Relaxed structures from a DFT study of C on O's site in Al2O3 (R-3c)

They can include metastable forms and reference structures, such as a clean host or a free molecule. Learned potentials proposed many of the starting structures, and made any amorphous part.

A periodic cell (Al76CO113, charge -1, net moment 1 μB), relaxed in DD-r2SCAN (32.2% exact exchange):
190
Lattice="4.7188 10.8976 -4.2966 7.0782 -9.5354 -4.2966 -11.797 -1.3622 -4.2966" pbc="T T T"
O -0.721 -1.463 -11.815
O 1.639 0.109 -11.808
O -0.925 1.372 -11.799
Al 0 0.008 -10.979
Al 0.007 -2.718 -10.505
Al -2.357 1.366 -10.499
Al 2.359 1.363 -10.514
O -1.648 -5.326 -9.66
O 0.915 -4.086 -9.668
O -1.631 -2.824 -9.666
O 3.084 -2.834 -9.669
O 0.724 -1.251 -9.667
O 5.444 -1.254 -9.669
O -3.991 -1.25 -9.667
O -1.445 0.001 -9.665
O 3.276 -0.004 -9.679
O 5.445 1.249 -9.681
O -3.99 1.253 -9.665
O 0.723 1.253 -9.667
O -1.639 2.837 -9.656
O 3.083 2.834 -9.675
O -3.803 4.089 -9.664
O 0.912 4.087 -9.66
O -1.64 5.344 -9.653
O -3.813 -4.064 -9.642
Al -0.01 -5.451 -8.84
Al -4.735 -5.426 -8.804
Al -2.358 -1.358 -8.828
Al 2.362 -1.361 -8.835
Al 7.082 -1.371 -8.827
Al -4.715 2.724 -8.829
Al 0.001 2.724 -8.82
Al 4.719 2.718 -8.846
Al -2.362 6.816 -8.827
Al -2.365 -4.087 -8.352
Al 2.355 -4.089 -8.356
Al -4.718 0.003 -8.354
Al 0.004 0.002 -8.354
Al 4.725 -0.008 -8.367
Al 9.438 0.004 -8.357
Al 2.364 4.084 -8.355
Al -4.721 8.182 -8.358
Al -4.725 -8.154 -8.34
Al -2.355 4.088 -8.345
O 4.01 1.46 -7.553
O -0.916 -9.534 -7.526
O -3.084 -8.282 -7.507
O -5.459 -6.693 -7.485
O -0.727 -6.697 -7.519
O -3.278 -5.431 -7.491
O 1.441 -5.449 -7.519
O -5.453 -4.191 -7.508
O -0.724 -4.194 -7.52
O 3.981 -4.191 -7.514
O -3.08 -2.611 -7.513
O 1.633 -2.617 -7.522
O 6.356 -2.614 -7.517
O -5.621 -1.369 -7.523
O -0.913 -1.361 -7.519
O 3.808 -1.368 -7.526
O 8.524 -1.34 -7.511
O -3.082 -0.109 -7.519
O 1.648 -0.116 -7.535
O 6.356 -0.111 -7.522
O -5.439 1.475 -7.519
O -0.727 1.472 -7.525
O 8.715 1.475 -7.518
O -3.268 2.724 -7.514
O 1.447 2.723 -7.531
O 6.175 2.717 -7.53
O -5.42 3.988 -7.524
O -0.721 3.975 -7.51
O 4.013 3.979 -7.546
O 8.708 3.979 -7.513
O -7.787 5.581 -7.517
O -3.079 5.561 -7.514
O 1.64 5.556 -7.519
O -5.624 6.818 -7.515
O -0.913 6.809 -7.515
O -3.082 8.063 -7.523
Al -7.087 -6.81 -6.67
Al -2.364 -6.807 -6.682
Al 2.354 -6.814 -6.687
Al -4.72 -2.723 -6.678
Al -0.002 -2.726 -6.682
Al 4.72 -2.724 -6.684
Al 9.448 -2.695 -6.676
Al -7.108 1.379 -6.701
Al -2.354 1.362 -6.679
Al 2.377 1.366 -6.698
Al 7.085 1.356 -6.683
Al 0.005 5.444 -6.667
Al 4.72 5.441 -6.685
Al -4.712 5.453 -6.68
Al -2.363 9.538 -6.691
Al 2.36 -9.539 -6.213
Al -4.724 -5.451 -6.192
Al -0.003 -5.451 -6.213
Al 4.715 -5.442 -6.204
Al -7.082 -1.355 -6.216
Al -2.363 -1.365 -6.207
Al 2.354 -1.365 -6.213
Al 7.077 -1.362 -6.205
Al -4.722 2.724 -6.207
Al 0.018 2.719 -6.187
Al 4.745 2.722 -6.233
Al -9.523 2.761 -6.227
Al -2.353 6.807 -6.204
Al 2.363 6.798 -6.198
Al 7.078 6.809 -6.208
O 3.132 2.6 -5.464
O 3.082 -8.066 -5.372
O 0.916 -6.815 -5.38
O 5.611 -6.81 -5.36
O -1.637 -5.559 -5.371
O 3.078 -5.559 -5.37
O -8.715 -3.977 -5.37
O -4.002 -3.975 -5.363
O 0.72 -3.983 -5.372
O 5.428 -3.966 -5.358
O -6.169 -2.72 -5.37
O -1.452 -2.731 -5.373
O 3.265 -2.724 -5.37
O -8.723 -1.468 -5.378
O -3.999 -1.473 -5.37
O 0.714 -1.485 -5.379
O 5.439 -1.47 -5.372
O -6.359 0.112 -5.375
O -1.646 0.102 -5.374
O 3.091 0.094 -5.382
O 0.905 1.31 -5.432
O -8.527 1.379 -5.372
O -3.808 1.36 -5.37
O 5.648 1.359 -5.382
O -6.349 2.618 -5.364
O -1.631 2.608 -5.362
O -3.993 4.197 -5.368
O 0.737 4.201 -5.368
O 5.466 4.2 -5.394
O -1.444 5.448 -5.366
O 3.29 5.443 -5.377
O 0.723 6.705 -5.376
O 5.448 6.707 -5.37
O 3.079 8.277 -5.365
O 0.909 9.531 -5.372
O 7.763 -5.522 -5.277
Al -9.452 0.015 -4.553
Al 4.717 -8.176 -4.53
Al -2.362 -4.09 -4.529
Al 2.355 -4.089 -4.534
Al -4.729 -0.001 -4.538
Al -0.009 -0.006 -4.532
Al 4.725 0.005 -4.538
Al 2.433 4.031 -4.514
Al -2.353 4.088 -4.525
Al 4.718 8.178 -4.531
Al 2.361 -6.812 -4.063
Al -4.72 -2.728 -4.056
Al -0.003 -2.73 -4.059
Al 4.709 -2.722 -4.058
Al 2.348 1.319 -4.083
Al -7.087 1.365 -4.073
Al -2.372 1.353 -4.055
Al 4.741 5.471 -4.064
Al 0.03 5.429 -4.04
O 1.638 -5.341 -3.226
O -0.913 -4.092 -3.223
O 3.801 -4.086 -3.218
O -3.085 -2.84 -3.221
O 1.634 -2.849 -3.222
O -5.447 -1.257 -3.227
O -0.739 -1.278 -3.222
O 3.995 -1.258 -3.221
O 1.425 -0.068 -3.241
O -3.288 -0.01 -3.223
O -5.448 1.25 -3.226
O -0.775 1.202 -3.204
O 4.025 1.232 -3.24
O -3.094 2.831 -3.223
C 1.623 2.812 -3.222
O -0.949 4.102 -3.205
O 3.889 4.139 -3.23
O 1.641 5.437 -3.213
Al -2.365 -1.37 -2.385
Al 2.355 -1.373 -2.389
Al -0.035 2.694 -2.362
Al -0.004 -0.008 -1.913
O 0.911 -1.37 -1.07
O -1.646 -0.121 -1.067
O 0.681 1.441 -1.012

A periodic cell (Al76CO113, charge -2), relaxed in DD-r2SCAN (32.2% exact exchange):
190
Lattice="4.7188 10.8976 -4.2966 7.0782 -9.5354 -4.2966 -11.797 -1.3622 -4.2966" pbc="T T T"
O 1.593 0.123 -11.855
O -0.727 -1.474 -11.815
O -0.907 1.375 -11.818
Al 0.001 0.001 -10.982
Al 4.718 -0.004 -10.782
Al 0.01 -2.719 -10.494
Al -2.335 1.383 -10.509
Al 2.359 1.359 -10.518
O 3.182 0.002 -9.777
O 5.484 1.324 -9.778
O -1.618 -5.35 -9.67
O -3.757 -4.118 -9.67
O 0.91 -4.094 -9.669
O -1.621 -2.836 -9.658
O 3.076 -2.849 -9.674
O -3.931 -1.192 -9.662
O 0.722 -1.247 -9.668
O -1.434 0.012 -9.667
O -3.976 1.28 -9.67
O 0.711 1.265 -9.676
O -1.633 2.845 -9.67
O -3.808 4.091 -9.673
O 0.915 4.088 -9.669
O -1.644 5.338 -9.677
O 3.082 2.82 -9.641
Al 2.425 -1.297 -8.87
Al 6.995 -1.34 -8.854
Al 0.006 -5.456 -8.824
Al -4.742 -5.435 -8.838
Al -2.336 -1.354 -8.825
Al 4.744 2.595 -8.835
Al -4.713 2.734 -8.827
Al 0.004 2.727 -8.837
Al -2.365 6.816 -8.825
Al -4.717 -8.164 -8.362
Al -2.362 -4.096 -8.359
Al 2.353 -4.065 -8.35
Al -4.704 -0.003 -8.355
Al 0.012 -0.003 -8.363
Al 9.427 -0.016 -8.358
Al -2.355 4.091 -8.368
Al 2.383 4.071 -8.358
Al -4.704 8.187 -8.327
O 6.381 -2.648 -7.608
O 6.462 -0.029 -7.562
O -0.901 6.773 -7.57
O -0.93 -9.53 -7.528
O -3.089 -8.271 -7.519
O -5.442 -6.704 -7.519
O -0.721 -6.71 -7.511
O -3.269 -5.455 -7.516
O 1.443 -5.448 -7.516
O -5.444 -4.206 -7.517
O -0.736 -4.212 -7.515
O 3.996 -4.214 -7.529
O -3.087 -2.612 -7.526
O 1.586 -2.632 -7.52
O -0.92 -1.362 -7.517
O 3.706 -1.426 -7.544
O 8.547 -1.369 -7.504
O -3.073 -0.101 -7.51
O 1.615 -0.103 -7.512
O -5.438 1.478 -7.522
O -0.724 1.473 -7.521
O 8.751 1.491 -7.526
O -3.268 2.728 -7.523
O 1.446 2.723 -7.517
O 6.174 2.729 -7.511
O -5.438 3.98 -7.519
O -0.717 3.969 -7.529
O 3.999 3.959 -7.5
O 8.715 3.987 -7.526
O -3.086 5.544 -7.526
O 1.647 5.545 -7.529
O -7.793 5.557 -7.518
O -5.636 6.815 -7.513
O -3.078 8.05 -7.528
O -5.623 -1.309 -7.445
O 4.016 1.427 -7.406
Al 4.805 -0.164 -6.952
Al -7.086 -6.785 -6.703
Al -2.36 -6.814 -6.675
Al 2.354 -6.82 -6.684
Al 4.774 -2.765 -6.683
Al -4.729 -2.727 -6.689
Al -0.021 -2.743 -6.683
Al 9.448 -2.731 -6.687
Al -7.076 1.368 -6.668
Al -2.357 1.364 -6.682
Al 2.319 1.36 -6.669
Al 7.143 1.406 -6.684
Al 4.718 5.45 -6.683
Al -4.713 5.452 -6.674
Al 0.005 5.454 -6.699
Al 2.36 -9.544 -6.221
Al 0.002 -5.472 -6.194
Al 4.707 -5.469 -6.215
Al -4.723 -5.445 -6.216
Al -2.367 -1.362 -6.206
Al 2.324 -1.428 -6.212
Al 7.136 -1.356 -6.166
Al -9.439 2.725 -6.203
Al -4.718 2.723 -6.204
Al -0.011 2.732 -6.213
Al 4.708 2.76 -6.193
Al -2.353 6.809 -6.222
Al 2.357 6.811 -6.208
Al 7.081 6.821 -6.209
Al -7.091 -1.366 -6.143
C 5.38 -1.359 -5.498
O -1.59 8.207 -5.476
O 3.098 -8.067 -5.379
O 0.909 -6.829 -5.362
O 5.634 -6.822 -5.38
O -1.636 -5.568 -5.366
O 3.071 -5.578 -5.374
O 7.799 -5.554 -5.372
O -8.729 -3.979 -5.354
O -3.992 -3.978 -5.381
O 0.694 -3.995 -5.354
O 5.439 -4.046 -5.382
O 3.173 -2.785 -5.362
O -6.16 -2.728 -5.365
O -1.459 -2.731 -5.374
O -3.989 -1.474 -5.368
O 0.697 -1.48 -5.364
O -6.364 0.121 -5.361
O -1.635 0.108 -5.371
O 3.037 0.122 -5.382
O -8.528 1.37 -5.372
O -3.801 1.356 -5.38
O 0.889 1.375 -5.363
O 5.633 1.411 -5.372
O -6.355 2.616 -5.376
O -1.642 2.611 -5.377
O -4 4.188 -5.371
O 0.732 4.191 -5.38
O 5.446 4.213 -5.363
O -1.444 5.416 -5.408
O 3.278 5.449 -5.37
O 0.737 6.693 -5.397
O 5.443 6.703 -5.367
O 3.093 8.277 -5.373
O 0.936 9.529 -5.38
O -8.732 -1.464 -5.349
O 3.069 2.626 -5.349
Al 4.723 -8.175 -4.539
Al -2.37 -4.095 -4.536
Al 2.345 -4.109 -4.522
Al -9.436 0.007 -4.52
Al -4.723 -0.008 -4.527
Al -0.007 -0.003 -4.53
Al -2.36 4.091 -4.54
Al 2.36 4.093 -4.527
Al 4.723 8.179 -4.529
Al 4.725 -0.006 -4.399
Al 2.347 -6.822 -4.073
Al -0.007 -2.73 -4.057
Al 4.7 -2.637 -4.139
Al -2.363 1.36 -4.062
Al 2.349 1.37 -4.057
Al 0.011 5.448 -4.094
Al 4.724 5.453 -4.057
Al -4.732 -2.718 -4.048
Al -7.077 1.341 -4.035
O -5.413 1.277 -3.267
O 1.633 -5.345 -3.22
O -0.918 -4.092 -3.221
O 3.797 -4.067 -3.228
O -3.079 -2.841 -3.229
O 1.61 -2.837 -3.199
O -0.73 -1.254 -3.223
O -5.43 -1.245 -3.237
O -3.259 0.001 -3.227
O 1.437 0.003 -3.221
O -0.726 1.252 -3.224
O 3.981 1.265 -3.206
O -3.081 2.828 -3.226
O 1.633 2.837 -3.218
O -0.908 4.074 -3.245
O 3.813 4.088 -3.222
O 1.649 5.33 -3.231
O 3.963 -1.234 -3.134
Al -2.364 -1.366 -2.383
Al 2.338 -1.365 -2.358
Al -0.003 2.729 -2.388
Al -0.003 0.006 -1.907
O 0.905 -1.359 -1.074
O -1.628 -0.111 -1.074
O 0.724 1.483 -1.082

A periodic cell (Al76CO113, net moment 2 μB), relaxed in r2SCAN:
190
Lattice="4.7594 10.9914 -4.332 7.1392 -9.6175 -4.332 -11.8986 -1.3739 -4.332" pbc="T T T"
O -0.728 -1.486 -11.909
O 1.658 0.113 -11.916
O -0.916 1.375 -11.909
Al 0.005 0 -11.073
Al -0.001 -2.748 -10.588
Al -2.382 1.373 -10.578
Al 2.381 1.376 -10.591
O 3.106 -2.859 -9.752
O 0.728 -1.263 -9.752
O 3.303 0.002 -9.754
O 0.729 1.264 -9.751
O -1.649 -5.386 -9.746
O -3.838 -4.122 -9.746
O 0.92 -4.123 -9.747
O -1.652 -2.86 -9.745
O -4.031 -1.264 -9.748
O 5.487 -1.262 -9.745
O -1.459 0 -9.742
O -4.034 1.26 -9.739
O 5.488 1.266 -9.732
O -1.651 2.857 -9.741
O 3.111 2.861 -9.749
O -3.84 4.118 -9.741
O 0.921 4.122 -9.748
O -1.652 5.379 -9.747
Al -4.757 -5.496 -8.903
Al -0.001 -5.489 -8.901
Al -2.383 -1.374 -8.903
Al 2.379 -1.371 -8.915
Al 7.139 -1.373 -8.904
Al -4.762 2.745 -8.9
Al -0.001 2.748 -8.907
Al 4.76 2.755 -8.901
Al -2.382 6.865 -8.909
Al -4.749 -8.245 -8.42
Al -2.382 -4.119 -8.42
Al 2.38 -4.121 -8.423
Al -4.768 -0.011 -8.418
Al -0.006 0 -8.425
Al 4.758 0.001 -8.425
Al 9.52 0.002 -8.413
Al -2.383 4.117 -8.418
Al 2.377 4.125 -8.422
Al -4.762 8.24 -8.428
O -0.902 -9.61 -7.586
O -3.097 -8.354 -7.583
O -5.484 -6.761 -7.579
O -0.725 -6.748 -7.568
O -3.3 -5.495 -7.58
O 1.462 -5.489 -7.572
O -5.491 -4.236 -7.585
O -0.731 -4.231 -7.581
O 4.032 -4.229 -7.584
O -3.113 -2.636 -7.579
O 1.646 -2.637 -7.586
O 6.411 -2.636 -7.583
O -5.694 -1.405 -7.625
O -0.926 -1.374 -7.581
O 3.834 -1.376 -7.592
O 8.597 -1.374 -7.577
O -3.117 -0.112 -7.572
O 1.644 -0.113 -7.595
O 6.41 -0.111 -7.581
O -5.505 1.471 -7.574
O -0.732 1.486 -7.581
O 4.027 1.487 -7.587
O 8.794 1.487 -7.569
O -3.308 2.742 -7.576
O 1.454 2.748 -7.588
O 6.217 2.75 -7.574
O -5.495 4.002 -7.576
O -0.731 4.012 -7.581
O 4.028 4.013 -7.58
O 8.796 4.013 -7.566
O -7.87 5.605 -7.58
O -3.111 5.605 -7.581
O 1.647 5.607 -7.581
O -5.682 6.866 -7.582
O -0.924 6.872 -7.583
O -3.106 8.136 -7.589
Al -7.199 1.343 -6.799
Al 2.376 1.369 -6.758
Al -7.135 -6.869 -6.735
Al -2.381 -6.867 -6.736
Al 2.4 -6.842 -6.707
Al -4.767 -2.745 -6.738
Al -0.004 -2.748 -6.742
Al 4.758 -2.746 -6.748
Al 9.518 -2.747 -6.738
Al -2.379 1.374 -6.733
Al 7.138 1.375 -6.736
Al -4.761 5.49 -6.74
Al -0.004 5.499 -6.742
Al 4.756 5.496 -6.739
Al -2.368 9.619 -6.743
Al -4.761 -5.494 -6.256
Al 4.772 -5.492 -6.254
Al -7.21 -1.442 -6.343
Al -2.381 -1.375 -6.253
Al 2.371 -1.384 -6.27
Al 7.139 -1.375 -6.257
Al 4.753 2.749 -6.26
Al -9.52 2.753 -6.26
Al 0 2.752 -6.261
Al -2.382 6.873 -6.259
Al 2.377 6.87 -6.257
Al 7.138 6.861 -6.253
Al 2.385 -9.6 -6.208
Al 0.001 -5.492 -6.247
Al -4.768 2.734 -6.244
O 3.093 0.102 -5.45
O 3.125 -8.122 -5.379
O 0.925 -6.855 -5.394
O 5.69 -6.867 -5.409
O -1.653 -5.605 -5.412
O 3.118 -5.601 -5.406
O 7.874 -5.605 -5.413
O -8.797 -4.019 -5.417
O -4.032 -4.012 -5.415
O 0.728 -4.011 -5.413
O 5.492 -4.01 -5.415
O -6.224 -2.768 -5.435
O -1.459 -2.751 -5.416
O 3.297 -2.755 -5.424
O -8.828 -1.507 -5.438
O -4.014 -1.49 -5.395
O 0.724 -1.49 -5.421
O 5.479 -1.49 -5.431
C -6.364 0.027 -5.414
O -1.648 0.113 -5.413
O -8.591 1.369 -5.429
O -3.803 1.398 -5.39
O 0.912 1.37 -5.423
O 5.678 1.375 -5.429
O -6.408 2.631 -5.399
O -1.638 2.647 -5.409
O 3.094 2.641 -5.435
O -4.033 4.232 -5.413
O 0.727 4.237 -5.419
O 5.484 4.229 -5.411
O -1.459 5.5 -5.416
O 3.299 5.497 -5.417
O 0.728 6.761 -5.415
O 5.486 6.754 -5.412
O 3.106 8.352 -5.411
O 0.929 9.624 -5.398
Al 4.773 -8.24 -4.559
Al -2.386 -4.12 -4.572
Al 2.377 -4.121 -4.572
Al -9.499 -0.002 -4.583
Al -0.005 -0.01 -4.576
Al 4.742 0.002 -4.621
Al -2.379 4.13 -4.573
Al 2.374 4.122 -4.582
Al 4.755 8.239 -4.572
Al -4.667 0.027 -4.486
Al 2.385 -6.871 -4.071
Al -0.008 -2.753 -4.094
Al 4.758 -2.758 -4.101
Al -4.763 -2.74 -4.091
Al -2.352 1.4 -4.082
Al 2.347 1.369 -4.122
Al 0.001 5.499 -4.092
Al 4.758 5.496 -4.092
Al -7.082 1.412 -4.03
O 1.639 -2.87 -3.252
O 3.998 -1.284 -3.275
O 1.444 -0.009 -3.262
O 3.985 1.245 -3.334
O 1.647 2.86 -3.258
O 3.828 4.123 -3.26
O 1.652 -5.386 -3.241
O -0.925 -4.124 -3.248
O 3.837 -4.125 -3.248
O -3.109 -2.859 -3.243
O -5.458 -1.267 -3.205
O -0.733 -1.266 -3.25
O -3.269 0.019 -3.222
O -5.451 1.294 -3.163
O -0.72 1.267 -3.244
O -3.094 2.872 -3.234
O -0.915 4.128 -3.245
O 1.65 5.387 -3.249
Al -2.373 -1.378 -2.395
Al 2.344 -1.39 -2.414
Al 0.007 2.752 -2.404
Al -0.001 0.004 -1.922
O 0.906 -1.384 -1.087
O -1.644 -0.11 -1.072
O 0.737 1.487 -1.083

A periodic cell (Al76CO113, charge -1, net moment 1 μB), relaxed in r2SCAN:
190
Lattice="4.7594 10.9914 -4.332 7.1392 -9.6175 -4.332 -11.8986 -1.3739 -4.332" pbc="T T T"
O -0.727 -1.475 -11.912
O 1.653 0.11 -11.905
O -0.932 1.384 -11.897
Al 0 0.008 -11.072
Al 0.007 -2.742 -10.589
Al -2.377 1.378 -10.584
Al 2.379 1.374 -10.598
O 3.304 -0.004 -9.758
O 5.492 1.259 -9.761
O 3.109 2.858 -9.754
O -1.663 -5.372 -9.74
O -3.846 -4.098 -9.72
O 0.922 -4.121 -9.748
O 3.111 -2.858 -9.748
O -1.645 -2.848 -9.745
O -4.026 -1.26 -9.747
O 0.73 -1.262 -9.747
O 5.491 -1.265 -9.748
O -1.457 0.001 -9.745
O -4.024 1.264 -9.745
O 0.729 1.263 -9.746
O -1.653 2.862 -9.736
O -3.835 4.125 -9.744
O 0.92 4.122 -9.739
O -1.654 5.39 -9.732
Al -4.776 -5.472 -8.878
Al -0.011 -5.498 -8.915
Al -2.378 -1.37 -8.903
Al 2.382 -1.372 -8.909
Al 7.143 -1.383 -8.902
Al -4.756 2.747 -8.904
Al 0.001 2.747 -8.894
Al 4.759 2.741 -8.921
Al -2.382 6.874 -8.901
Al -4.765 -8.224 -8.408
Al -2.385 -4.123 -8.418
Al 2.376 -4.125 -8.422
Al -4.759 0.003 -8.421
Al 0.004 0.002 -8.42
Al 4.766 -0.008 -8.434
Al 9.519 0.004 -8.424
Al -2.375 4.123 -8.412
Al 2.384 4.119 -8.422
Al -4.762 8.252 -8.424
O -0.924 -9.616 -7.588
O -3.111 -8.353 -7.569
O -0.734 -6.755 -7.581
O -3.306 -5.478 -7.552
O 1.454 -5.496 -7.581
O -5.5 -4.228 -7.57
O -0.73 -4.231 -7.582
O 4.016 -4.227 -7.576
O -3.107 -2.633 -7.574
O 1.647 -2.639 -7.584
O 6.411 -2.636 -7.579
O -5.67 -1.38 -7.585
O -0.921 -1.373 -7.581
O 3.84 -1.379 -7.588
O 8.597 -1.352 -7.573
O -3.108 -0.11 -7.581
O 1.662 -0.117 -7.596
O 6.411 -0.112 -7.584
O -5.485 1.487 -7.581
O -0.733 1.485 -7.587
O 4.045 1.473 -7.615
O 8.79 1.488 -7.58
O -3.296 2.748 -7.576
O 1.459 2.746 -7.592
O 6.228 2.74 -7.592
O -5.466 4.022 -7.586
O -0.727 4.01 -7.572
O 4.047 4.013 -7.609
O 8.783 4.013 -7.575
O -7.854 5.629 -7.579
O -3.106 5.61 -7.576
O 1.654 5.603 -7.58
O -5.673 6.876 -7.577
O -0.921 6.868 -7.576
O -3.109 8.133 -7.585
O -5.506 -6.751 -7.546
Al -7.169 1.392 -6.758
Al 2.398 1.378 -6.754
Al -7.148 -6.868 -6.727
Al -2.384 -6.866 -6.739
Al 2.375 -6.872 -6.744
Al -4.761 -2.747 -6.735
Al -0.002 -2.749 -6.739
Al 4.76 -2.748 -6.741
Al 9.529 -2.718 -6.733
Al -2.374 1.374 -6.736
Al 7.146 1.368 -6.74
Al -4.753 5.499 -6.737
Al 0.005 5.491 -6.724
Al 4.76 5.488 -6.742
Al -2.383 9.62 -6.748
Al 2.38 -9.621 -6.262
Al -0.003 -5.498 -6.262
Al 4.756 -5.489 -6.253
Al -7.144 -1.366 -6.265
Al -2.383 -1.377 -6.256
Al 2.374 -1.376 -6.261
Al 7.138 -1.373 -6.254
Al -4.762 2.747 -6.256
Al 4.786 2.746 -6.283
Al -9.608 2.783 -6.278
Al -2.373 6.866 -6.253
Al 7.139 6.868 -6.257
Al -4.765 -5.498 -6.241
Al 0.017 2.743 -6.236
Al 2.383 6.856 -6.246
O 0.912 1.323 -5.475
O 3.159 2.622 -5.509
O 3.108 -8.135 -5.417
O 0.924 -6.874 -5.424
O 5.661 -6.869 -5.405
O -1.651 -5.607 -5.415
O 3.105 -5.607 -5.414
O -8.791 -4.011 -5.415
O -4.036 -4.009 -5.406
O 0.726 -4.017 -5.416
O 5.474 -4 -5.403
O -1.464 -2.755 -5.417
O -6.222 -2.744 -5.414
O 3.293 -2.747 -5.414
O -8.798 -1.481 -5.422
O -4.033 -1.486 -5.414
O 0.72 -1.498 -5.423
O 5.485 -1.482 -5.416
O -6.414 0.113 -5.419
O -1.66 0.103 -5.418
O 3.116 0.095 -5.425
O -8.601 1.39 -5.417
O -3.84 1.372 -5.414
O 5.697 1.37 -5.426
O -6.404 2.64 -5.408
O -1.646 2.631 -5.406
O -4.027 4.233 -5.412
O 0.743 4.237 -5.411
O 5.514 4.236 -5.439
O -1.456 5.495 -5.411
O 3.318 5.489 -5.42
O 0.729 6.762 -5.421
O 5.494 6.765 -5.414
O 3.106 8.348 -5.409
O 0.917 9.613 -5.417
O 7.83 -5.569 -5.32
Al 4.758 -8.246 -4.569
Al -2.382 -4.125 -4.568
Al 2.375 -4.124 -4.573
Al -9.533 0.015 -4.593
Al -4.77 -0.002 -4.578
Al -0.009 -0.006 -4.571
Al 4.764 0.005 -4.577
Al -2.373 4.123 -4.564
Al 2.454 4.062 -4.551
Al 4.758 8.248 -4.57
Al 2.381 -6.871 -4.095
Al -4.761 -2.751 -4.087
Al -0.004 -2.754 -4.09
Al 4.749 -2.745 -4.09
Al 2.366 1.334 -4.111
Al -7.147 1.377 -4.105
Al -2.393 1.364 -4.087
Al 0.03 5.476 -4.071
Al 4.782 5.518 -4.095
O 1.652 -5.387 -3.253
O -5.494 -1.268 -3.254
O 1.437 -0.068 -3.266
O 4.059 1.243 -3.266
O -5.494 1.261 -3.253
O 3.924 4.174 -3.258
O -0.921 -4.127 -3.249
O 3.834 -4.122 -3.244
O -3.112 -2.865 -3.248
O 1.648 -2.873 -3.249
O -0.746 -1.289 -3.248
O 4.029 -1.268 -3.247
O -3.317 -0.011 -3.25
O -0.781 1.212 -3.231
C 1.638 2.84 -3.248
O -3.12 2.856 -3.25
O -0.956 4.137 -3.232
O 1.654 5.485 -3.238
Al -2.386 -1.382 -2.407
Al 2.375 -1.385 -2.41
Al -0.031 2.718 -2.387
Al -0.004 -0.008 -1.927
O 0.919 -1.381 -1.079
O -1.66 -0.122 -1.076
O 0.688 1.453 -1.022
